Relaxed structures from a DFT study of these cases:
- (2,4-dimethylpentadienyl)(ethylcyclopentadienyl)ruthenium adsorbed on a full inhibitor layer of trimethoxy(propyl)silane (bound by Si(nPr)(OMe)3 → SiC6H15O3* + ½ H2; 1.9 per nm²) on bare Ru(0001)
- the reaction Ru(EtCp)(dmpd) → C14H19Ru* + H* (by C-H scission; Ru(EtCp)(dmpd) = (2,4-dimethylpentadienyl)(ethylcyclopentadienyl)ruthenium) at a full inhibitor layer of trimethoxy(propyl)silane (bound by Si(nPr)(OMe)3 → SiC6H15O3* + ½ H2; 1.9 per nm²) on bare Ru(0001)
- the reaction [C6H15O3Si]* + Ru(EtCp)(dmpd) → dmpd* + [C6H15O3Si]Ru(EtCp)* (Ru(EtCp)(dmpd) = (2,4-dimethylpentadienyl)(ethylcyclopentadienyl)ruthenium) at a full inhibitor layer of trimethoxy(propyl)silane (bound by Si(nPr)(OMe)3 → SiC6H15O3* + ½ H2; 1.9 per nm²) on bare Ru(0001)
- (2,4-dimethylpentadienyl)(ethylcyclopentadienyl)ruthenium adsorbed on a full inhibitor layer of trimethoxy(propyl)silane (bound by Si(nPr)(OMe)3 → SiC6H15O3* + ½ H2; 1.9 per nm²), less one molecule per cell, on bare Ru(0001)
- the reaction Ru(EtCp)(dmpd) → C14H19Ru* + H* (by C-H scission; Ru(EtCp)(dmpd) = (2,4-dimethylpentadienyl)(ethylcyclopentadienyl)ruthenium) at a full inhibitor layer of trimethoxy(propyl)silane (bound by Si(nPr)(OMe)3 → SiC6H15O3* + ½ H2; 1.9 per nm²), less one molecule per cell, on bare Ru(0001)

They can include metastable forms and reference structures, such as a clean host or a free molecule. Learned potentials proposed many of the starting structures, and made any amorphous part.

A slab (C26H50O6Ru101Si2), relaxed in r2SCAN+rVV10 with the first 50 atoms held:
185
Lattice="13.485 0 0 -6.7425 11.6784 0 0 0 27.5" pbc="T T F"
Ru 0 1.557 6
Ru 2.697 1.557 6
Ru 5.394 1.557 6
Ru 8.091 1.557 6
Ru 10.788 1.557 6
Ru -1.349 3.893 6
Ru 1.348 3.893 6
Ru 4.045 3.893 6
Ru 6.742 3.893 6
Ru 9.439 3.893 6
Ru -2.697 6.229 6
Ru 0 6.229 6
Ru 2.697 6.229 6
Ru 5.394 6.229 6
Ru 8.091 6.229 6
Ru -4.046 8.564 6
Ru -1.349 8.564 6
Ru 1.348 8.564 6
Ru 4.045 8.564 6
Ru 6.742 8.564 6
Ru -5.394 10.9 6
Ru -2.697 10.9 6
Ru 0 10.9 6
Ru 2.697 10.9 6
Ru 5.394 10.9 6
Ru 1.348 0.779 8.126
Ru 4.045 0.779 8.126
Ru 6.742 0.779 8.126
Ru 9.439 0.779 8.126
Ru 12.136 0.779 8.126
Ru 0 3.114 8.126
Ru 2.697 3.114 8.126
Ru 5.394 3.114 8.126
Ru 8.091 3.114 8.126
Ru 10.788 3.114 8.126
Ru -1.349 5.45 8.126
Ru 1.348 5.45 8.126
Ru 4.045 5.45 8.126
Ru 6.742 5.45 8.126
Ru 9.439 5.45 8.126
Ru -2.697 7.786 8.126
Ru 0 7.786 8.126
Ru 2.697 7.786 8.126
Ru 5.394 7.786 8.126
Ru 8.091 7.786 8.126
Ru -4.046 10.121 8.126
Ru -1.349 10.121 8.126
Ru 1.348 10.121 8.126
Ru 4.045 10.121 8.126
Ru 6.742 10.121 8.126
Ru -0.001 1.549 10.247
Ru 5.4 1.552 10.241
Ru -1.349 3.897 10.248
Ru 6.744 3.896 10.249
Ru 9.442 3.894 10.25
Ru -2.686 6.23 10.239
Ru -1.351 8.567 10.243
Ru 6.744 8.569 10.244
Ru -5.395 10.899 10.241
Ru -2.687 10.899 10.246
Ru 5.4 10.896 10.239
Ru 2.692 1.562 10.25
Ru 8.09 1.55 10.252
Ru 10.787 1.555 10.259
Ru 1.347 3.898 10.26
Ru 4.043 3.898 10.251
Ru 0 6.221 10.263
Ru 2.695 6.232 10.263
Ru 5.388 6.235 10.259
Ru 8.091 6.232 10.265
Ru -4.053 8.565 10.265
Ru 1.35 8.562 10.268
Ru 4.041 8.561 10.255
Ru 0.007 10.907 10.251
Ru 2.691 10.902 10.278
Ru 1.366 0.787 12.279
Ru 4.016 0.793 12.275
Ru 9.456 0.802 12.349
Ru 12.126 0.771 12.27
Ru -0.01 3.08 12.325
Ru 2.716 3.086 12.277
Ru 5.365 3.122 12.304
Ru 8.105 3.133 12.299
Ru 10.779 3.111 12.277
Ru 6.726 5.447 12.309
Ru 4.066 5.457 12.294
Ru 9.441 5.457 12.31
Ru -2.724 7.808 12.291
Ru -0.002 7.794 12.283
Ru 2.712 7.78 12.294
Ru 5.401 7.784 12.326
Ru 8.086 7.779 12.306
Ru -4.019 10.128 12.305
Ru -1.368 10.105 12.276
Ru 1.343 10.097 12.344
Ru 4.052 10.106 12.282
Ru 6.697 0.814 12.351
Ru 1.388 5.45 12.356
Ru -1.373 5.47 12.357
Ru 6.742 10.124 12.366
H 8.107 4.686 13.373
H 5.308 2.795 14.411
C 6.574 10.214 14.422
H -4.219 10.903 14.381
C 6.342 0.849 14.508
C -1.437 5.669 14.523
H -0.501 7.637 14.482
H 5.567 0.074 14.623
O 9.317 0.776 14.632
O -0.136 3.066 14.562
H -2.254 7.668 14.602
O 1.182 10.182 14.595
H 4.333 10.296 14.631
O 1.393 5.278 14.708
H 3.435 5.104 14.846
H -2.4 5.239 14.834
H 1.357 1.658 14.87
H 1.663 8.211 14.878
H 7.185 6.095 15.031
H 5.363 6.158 15.017
C -1.359 7.128 14.974
Si 7.877 0.096 15.11
H -0.305 1.086 15.089
H 9.932 2.698 15.1
H 7.698 3.289 15.08
H 2.568 3.583 15.082
Si -0.083 4.635 15.131
H 8.672 7.115 15.091
H -4.075 9.282 15.054
C 5.309 10.326 15.114
H 11.174 1.429 15.179
C 5.857 2.154 15.151
H 3.911 7.218 15.168
C 0.369 1.921 15.268
C 2.552 4.658 15.299
C -4.432 10.291 15.29
C 10.135 1.665 15.402
C 1.765 9.158 15.415
C 7.695 6.908 15.532
C -5.914 10.3 15.486
C 4.892 6.967 15.566
H 2.823 9.356 15.592
C 6.92 3.024 15.803
H 5.068 1.926 15.883
Ru 6.316 8.558 15.946
H 6.493 3.961 16.169
H -2.553 10.883 16.166
H 0.441 2.139 16.335
H 2.546 4.83 16.377
H 1.235 9.107 16.368
C -3.614 10.887 16.427
H 9.929 1.527 16.464
C -1.232 7.39 16.476
C 5.501 10.55 16.505
H 2.835 0.244 16.623
H 7.396 2.514 16.647
O 8.081 0.023 16.75
H -1.348 8.456 16.692
C 6.906 10.534 16.735
O 0.04 4.469 16.771
H -0.26 7.064 16.855
C 7.59 7.119 16.933
H -2.001 6.848 17.029
C 5.043 7.129 16.973
H -2.021 4.361 17.107
H -3.96 8.01 17.125
H 4.726 10.701 17.244
H 3.058 7.9 17.265
H -3.732 10.322 17.355
H -0.3 10.557 17.361
H 6.282 0.629 17.604
C -1.066 4.089 17.571
C 6.326 7.123 17.594
C 0.246 11.471 17.623
H -1.063 3.007 17.745
C 8.801 7.481 17.745
H -6.095 10.677 17.692
C 3.857 7.443 17.846
H 9.292 6.573 18.112
H 3.456 6.516 18.268
H -0.993 4.597 18.534
H 8.552 8.105 18.606
H 0.637 11.361 18.635
H 6.342 7.382 18.65
H 4.114 8.107 18.674

A slab (C12H30O6Ru100Si2), relaxed in r2SCAN+rVV10 with the first 50 atoms held:
150
Lattice="13.485 0 0 -6.7425 11.6784 0 0 0 27.5" pbc="T T F"
Ru 0 1.557 6
Ru 2.697 1.557 6
Ru 5.394 1.557 6
Ru 8.091 1.557 6
Ru 10.788 1.557 6
Ru -1.349 3.893 6
Ru 1.348 3.893 6
Ru 4.045 3.893 6
Ru 6.742 3.893 6
Ru 9.439 3.893 6
Ru -2.697 6.229 6
Ru 0 6.229 6
Ru 2.697 6.229 6
Ru 5.394 6.229 6
Ru 8.091 6.229 6
Ru -4.046 8.564 6
Ru -1.349 8.564 6
Ru 1.348 8.564 6
Ru 4.045 8.564 6
Ru 6.742 8.564 6
Ru -5.394 10.9 6
Ru -2.697 10.9 6
Ru 0 10.9 6
Ru 2.697 10.9 6
Ru 5.394 10.9 6
Ru 1.348 0.779 8.126
Ru 4.045 0.779 8.126
Ru 6.742 0.779 8.126
Ru 9.439 0.779 8.126
Ru 12.136 0.779 8.126
Ru 0 3.114 8.126
Ru 2.697 3.114 8.126
Ru 5.394 3.114 8.126
Ru 8.091 3.114 8.126
Ru 10.788 3.114 8.126
Ru -1.349 5.45 8.126
Ru 1.348 5.45 8.126
Ru 4.045 5.45 8.126
Ru 6.742 5.45 8.126
Ru 9.439 5.45 8.126
Ru -2.697 7.786 8.126
Ru 0 7.786 8.126
Ru 2.697 7.786 8.126
Ru 5.394 7.786 8.126
Ru 8.091 7.786 8.126
Ru -4.046 10.121 8.126
Ru -1.349 10.121 8.126
Ru 1.348 10.121 8.126
Ru 4.045 10.121 8.126
Ru 6.742 10.121 8.126
Ru 5.399 1.554 10.245
Ru 6.742 3.896 10.247
Ru 9.442 3.896 10.25
Ru -2.694 6.225 10.244
Ru -1.351 8.57 10.245
Ru 6.745 8.564 10.246
Ru -2.697 10.898 10.244
Ru 5.391 10.901 10.25
Ru -0.002 1.553 10.257
Ru 2.693 1.56 10.252
Ru 8.088 1.554 10.259
Ru 10.788 1.557 10.255
Ru -1.346 3.892 10.252
Ru 1.347 3.894 10.267
Ru 4.042 3.895 10.259
Ru -0.002 6.226 10.253
Ru 2.698 6.231 10.262
Ru 5.394 6.226 10.25
Ru 8.086 6.23 10.255
Ru -4.051 8.566 10.263
Ru 1.35 8.564 10.258
Ru 4.043 8.565 10.25
Ru -5.392 10.898 10.254
Ru 0.002 10.906 10.25
Ru 2.693 10.901 10.268
Ru 1.356 0.747 12.298
Ru 12.147 0.749 12.285
Ru 4.008 0.781 12.29
Ru 6.708 0.807 12.348
Ru 9.466 0.793 12.347
Ru -0.005 3.087 12.34
Ru 2.722 3.093 12.285
Ru 5.369 3.13 12.311
Ru 10.768 3.118 12.275
Ru 8.109 3.152 12.292
Ru -1.381 5.467 12.342
Ru 1.375 5.466 12.347
Ru 4.072 5.464 12.3
Ru 6.741 5.461 12.306
Ru 9.408 5.455 12.289
Ru -2.717 7.804 12.308
Ru -0.001 7.802 12.272
Ru 2.729 7.789 12.285
Ru 5.397 7.787 12.305
Ru 8.075 7.785 12.304
Ru -4.044 10.13 12.307
Ru -1.378 10.115 12.28
Ru 1.341 10.093 12.34
Ru 4.085 10.102 12.292
Ru 6.735 10.12 12.307
H 5.485 2.855 14.419
H -2.578 7.543 14.361
C 6.46 0.886 14.507
C -1.581 5.609 14.499
O 9.39 0.739 14.591
O -0.086 3.15 14.602
H 8.059 3.201 14.617
O 1.297 5.492 14.634
O 1.225 10.145 14.593
H 5.617 0.202 14.689
H -2.478 5.023 14.75
H -0.853 7.642 14.758
H 0.37 1.179 14.937
H 1.68 8.174 14.893
H 3.194 6.188 14.984
C -1.761 7.05 14.961
Si 7.963 0.062 15.102
H 11.371 0.817 15.125
H 1.752 2.279 15.074
C 6.148 2.26 15.104
H 10.52 2.381 15.106
Si -0.112 4.746 15.116
H 3.001 4.441 15.219
H 3.03 9.292 15.208
C 0.689 2.158 15.303
C 1.952 9.141 15.324
C 10.434 1.323 15.375
C 2.529 5.415 15.378
C 7.351 3.116 15.463
H 7.06 4.136 15.721
H 5.51 2.148 15.994
H 7.909 2.686 16.302
H 10.206 1.21 16.435
H 0.521 2.244 16.377
H 2.324 5.576 16.437
C -2.189 7.253 16.414
H 1.676 9.179 16.379
H -3.107 6.697 16.621
H -2.386 8.309 16.612
O 8.167 0.009 16.737
O 0.074 4.675 16.753
H -1.412 6.912 17.102
H -1.95 4.47 17.23
H -0.125 10.41 17.317
H 6.312 0.463 17.565
C -0.957 4.21 17.61
C 0.338 11.364 17.594
H -0.905 3.122 17.729
H -0.827 4.672 18.589
H 0.722 11.284 18.611
